Relaxed structures: P6/mmm CoSn(10-10) on P63/mmc Mg(10-10)

3 cells of CoSn(10-10) on 4 of Mg(10-10), with [1-210] along [0001]; the film is strained by +0.4% and +0.1% in the plane and +0.0% along its normal. The learned potential PET-MAD placed the film on the substrate, for up to three pairs of terminations. DFT then relaxed up to 6 Å on each side of the interface, with the rest of the substrate held and the rest of the film rigid, and the same atoms of each slab alone.

The interface (27 Co, 40 Mg and 27 Sn atoms), relaxed in r2SCAN+rVV10:
94
Lattice="0 5.2365 0 -12.567 0 0 0 0 40.32" pbc="T T F"
Mg -9.429 3.925 7.441
Mg -6.288 3.925 7.441
Mg -3.146 3.925 7.441
Mg -0.004 3.925 7.441
Mg -11 1.307 8.205
Mg -7.858 1.307 8.205
Mg -4.717 1.307 8.205
Mg -1.575 1.307 8.205
Mg -10.999 3.926 10.132
Mg -7.857 3.926 10.132
Mg -4.716 3.926 10.132
Mg -1.574 3.926 10.132
Mg -9.427 1.31 10.984
Mg -6.285 1.31 10.984
Mg -3.144 1.31 10.984
Mg -0.002 1.31 10.984
Mg -9.425 3.927 12.838
Mg -6.284 3.927 12.838
Mg -3.142 3.927 12.838
Mg 0 3.927 12.838
Mg -10.996 1.309 13.745
Mg -7.854 1.309 13.745
Mg -4.713 1.309 13.745
Mg -1.571 1.309 13.745
Mg -11.01 3.887 15.655
Mg -1.561 3.887 15.654
Mg -7.86 4.041 15.69
Mg -4.71 4.04 15.689
Mg -6.285 1.567 16.34
Mg -9.517 1.287 16.361
Mg -3.053 1.286 16.362
Mg -0.002 1.184 16.533
Mg -0.004 3.584 18.389
Mg -9.41 3.307 18.534
Mg -3.165 3.306 18.534
Mg -7.758 0.527 18.598
Mg -4.816 0.527 18.598
Mg -10.703 0.564 19.297
Mg -1.872 0.564 19.297
Mg -6.288 3.288 19.283
Co -8.405 4.523 20.747
Co -4.172 4.523 20.747
Co -0.005 4.691 20.801
Sn -8.472 1.939 20.988
Sn -4.105 1.939 20.988
Sn -0.004 2.073 20.96
Sn -6.289 4.59 22.147
Sn -10.479 4.575 22.198
Sn -2.098 4.575 22.198
Co -8.378 0.6 23.135
Co -4.199 0.6 23.135
Co -0.005 0.637 23.146
Co -8.387 3.305 23.139
Co -4.19 3.305 23.139
Co -0.005 3.331 23.144
Sn -10.478 1.96 23.825
Sn -6.289 1.966 23.804
Sn -2.099 1.96 23.825
Co -8.38 1.96 25.344
Co -4.197 1.96 25.344
Co -0.005 1.974 25.351
Sn -8.377 4.579 25.373
Sn -4.201 4.579 25.373
Sn -0.005 4.593 25.376
Sn -10.477 1.964 26.856
Sn -6.289 1.964 26.856
Sn -2.099 1.964 26.856
Co -8.383 0.655 27.611
Co -4.194 0.655 27.611
Co -0.005 0.655 27.611
Co -8.383 3.273 27.611
Co -4.194 3.273 27.611
Co -0.005 3.273 27.611
Sn -10.479 4.583 28.4
Sn -6.29 4.583 28.4
Sn -2.101 4.583 28.4
Sn -8.378 1.966 29.812
Sn -4.189 1.966 29.812
Sn 0 1.966 29.812
Co -8.385 4.585 29.899
Co -4.196 4.585 29.899
Co -0.007 4.585 29.899
Sn -10.48 4.582 31.507
Sn -6.291 4.582 31.507
Sn -2.102 4.582 31.507
Co -8.387 0.729 32.002
Co -4.198 0.729 32.002
Co -0.009 0.729 32.002
Co -8.385 3.199 32.002
Co -4.196 3.199 32.002
Co -0.007 3.199 32.002
Sn -10.481 1.963 32.926
Sn -6.292 1.963 32.926
Sn -2.103 1.963 32.926

The strained slab of P6/mmm CoSn(10-10) alone (27 Co and 27 Sn atoms), relaxed in r2SCAN+rVV10:
54
Lattice="0 5.2365 0 -12.567 0 0 0 0 25.6" pbc="T T F"
Sn -8.38 1.985 6.815
Sn -4.192 1.985 6.815
Sn -0.003 1.985 6.815
Co -8.382 4.603 6.788
Co -4.195 4.603 6.788
Co -0.005 4.603 6.788
Sn -10.477 4.603 8.065
Sn -6.289 4.603 8.067
Sn -2.1 4.603 8.065
Co -8.383 0.642 9.029
Co -4.194 0.642 9.029
Co -0.005 0.642 9.028
Co -8.383 3.327 9.029
Co -4.194 3.327 9.029
Co -0.005 3.327 9.028
Sn -10.478 1.985 9.697
Sn -6.289 1.985 9.697
Sn -2.099 1.985 9.697
Co -8.383 1.984 11.251
Co -4.194 1.984 11.251
Co -0.005 1.984 11.251
Sn -8.384 4.602 11.261
Sn -4.194 4.602 11.261
Sn -0.005 4.602 11.26
Sn -10.477 1.983 12.749
Sn -6.288 1.983 12.749
Sn -2.099 1.983 12.749
Co -8.383 0.674 13.504
Co -4.194 0.674 13.504
Co -0.005 0.674 13.504
Co -8.383 3.292 13.504
Co -4.194 3.292 13.504
Co -0.005 3.292 13.504
Sn -10.479 4.602 14.293
Sn -6.29 4.602 14.293
Sn -2.1 4.602 14.293
Sn -8.377 1.984 15.705
Sn -4.189 1.984 15.705
Sn 0 1.984 15.705
Co -8.385 4.604 15.792
Co -4.196 4.604 15.792
Co -0.007 4.604 15.792
Sn -10.48 4.6 17.4
Sn -6.291 4.6 17.4
Sn -2.102 4.6 17.4
Co -8.387 0.747 17.896
Co -4.198 0.747 17.896
Co -0.009 0.747 17.896
Co -8.385 3.217 17.895
Co -4.196 3.217 17.895
Co -0.007 3.217 17.895
Sn -10.481 1.982 18.819
Sn -6.292 1.982 18.819
Sn -2.103 1.982 18.819

The interface (27 Co, 40 Mg and 27 Sn atoms), relaxed in r2SCAN+rVV10:
94
Lattice="0 5.2365 0 -12.567 0 0 0 0 38.4" pbc="T T F"
Mg -9.429 3.925 6.578
Mg -6.288 3.925 6.578
Mg -3.146 3.925 6.578
Mg -0.004 3.925 6.578
Mg -11 1.307 7.342
Mg -7.858 1.307 7.342
Mg -4.717 1.307 7.342
Mg -1.575 1.307 7.342
Mg -10.999 3.926 9.268
Mg -7.857 3.926 9.268
Mg -4.716 3.926 9.268
Mg -1.574 3.926 9.268
Mg -9.427 1.31 10.12
Mg -6.285 1.31 10.12
Mg -3.144 1.31 10.12
Mg -0.002 1.31 10.12
Mg -9.425 3.927 11.974
Mg -6.284 3.927 11.974
Mg -3.142 3.927 11.974
Mg 0 3.927 11.974
Mg -10.996 1.309 12.881
Mg -7.854 1.309 12.881
Mg -4.713 1.309 12.881
Mg -1.571 1.309 12.881
Mg -1.568 3.928 14.58
Mg -10.936 3.929 14.676
Mg -4.77 3.928 14.673
Mg -7.853 3.93 14.831
Mg -3.129 1.306 15.623
Mg -0.012 1.311 15.627
Mg -9.436 1.312 15.744
Mg -6.27 1.313 15.745
Mg -3.075 3.923 17.129
Mg -0.061 3.93 17.138
Mg -9.582 3.935 17.709
Mg -6.113 3.936 17.694
Mg -10.947 1.317 18.525
Mg -4.754 1.318 18.529
Mg -7.857 1.318 18.569
Mg -1.566 1.312 18.582
Sn -12.01 3.937 19.867
Sn -3.656 3.938 19.863
Sn -7.833 3.937 20.016
Co -9.914 0.017 20.683
Co -5.751 0.014 20.692
Co -9.915 2.62 20.681
Co -5.751 2.625 20.692
Co -1.549 2.712 20.846
Co -1.549 5.162 20.848
Sn -12.034 1.319 21.42
Sn -3.632 1.319 21.418
Sn -7.833 1.319 21.519
Co -9.949 1.32 22.956
Co -5.715 1.32 22.957
Co -1.55 1.32 22.974
Sn -9.944 3.938 22.955
Sn -5.721 3.938 22.961
Sn -1.55 3.937 23.061
Sn -12.022 1.319 24.473
Sn -7.833 1.32 24.489
Sn -3.643 1.319 24.473
Co -9.928 0.01 25.237
Co -5.738 0.01 25.237
Co -1.549 0.01 25.237
Co -9.928 2.629 25.237
Co -5.738 2.629 25.237
Co -1.549 2.629 25.237
Sn -12.022 3.938 25.992
Sn -7.833 3.938 25.992
Sn -3.644 3.938 25.992
Sn -9.924 1.321 27.479
Sn -5.735 1.321 27.479
Sn -1.546 1.321 27.479
Co -9.927 3.941 27.49
Co -5.738 3.941 27.49
Co -1.549 3.941 27.49
Sn -12.023 3.939 29.02
Sn -7.834 3.939 29.02
Sn -3.645 3.939 29.02
Co -9.93 0.04 29.724
Co -5.741 0.04 29.724
Co -1.552 0.04 29.724
Co -9.928 2.602 29.724
Co -5.739 2.602 29.724
Co -1.55 2.602 29.724
Sn -12.025 1.32 30.635
Sn -7.836 1.32 30.635
Sn -3.647 1.32 30.635
Co -9.932 1.324 31.929
Co -5.743 1.324 31.929
Co -1.554 1.324 31.929
Sn -9.928 3.942 31.959
Sn -5.739 3.942 31.959
Sn -1.55 3.942 31.959

The strained slab of P6/mmm CoSn(10-10) alone (27 Co and 27 Sn atoms), relaxed in r2SCAN+rVV10:
54
Lattice="0 5.2365 0 -12.567 0 0 0 0 25.6" pbc="T T F"
Sn -12.02 3.938 6.861
Sn -7.831 3.938 6.861
Sn -3.642 3.938 6.861
Co -9.926 2.722 7.717
Co -5.737 2.722 7.717
Co -1.548 2.722 7.717
Co -9.926 5.155 7.717
Co -5.737 5.155 7.717
Co -1.548 5.155 7.717
Sn -12.02 1.32 8.196
Sn -7.831 1.32 8.196
Sn -3.642 1.32 8.196
Co -9.925 1.32 9.791
Co -5.736 1.32 9.791
Co -1.547 1.32 9.791
Sn -9.925 3.938 9.916
Sn -5.737 3.938 9.916
Sn -1.548 3.938 9.916
Sn -12.02 1.32 11.29
Sn -7.831 1.32 11.29
Sn -3.642 1.32 11.29
Co -9.926 0.011 12.099
Co -5.737 0.011 12.099
Co -1.548 0.011 12.099
Co -9.926 2.629 12.099
Co -5.737 2.629 12.099
Co -1.548 2.629 12.099
Sn -12.02 3.938 12.854
Sn -7.831 3.938 12.854
Sn -3.642 3.938 12.854
Sn -9.922 1.321 14.341
Sn -5.733 1.321 14.341
Sn -1.544 1.321 14.341
Co -9.925 3.941 14.352
Co -5.736 3.941 14.352
Co -1.547 3.941 14.352
Sn -12.021 3.939 15.881
Sn -7.832 3.939 15.881
Sn -3.643 3.939 15.881
Co -9.929 0.04 16.586
Co -5.739 0.04 16.586
Co -1.55 0.04 16.586
Co -9.927 2.602 16.586
Co -5.737 2.602 16.586
Co -1.549 2.602 16.586
Sn -12.024 1.32 17.497
Sn -7.835 1.32 17.497
Sn -3.646 1.32 17.497
Co -9.93 1.324 18.791
Co -5.741 1.324 18.791
Co -1.552 1.324 18.791
Sn -9.926 3.942 18.821
Sn -5.737 3.942 18.821
Sn -1.548 3.942 18.821
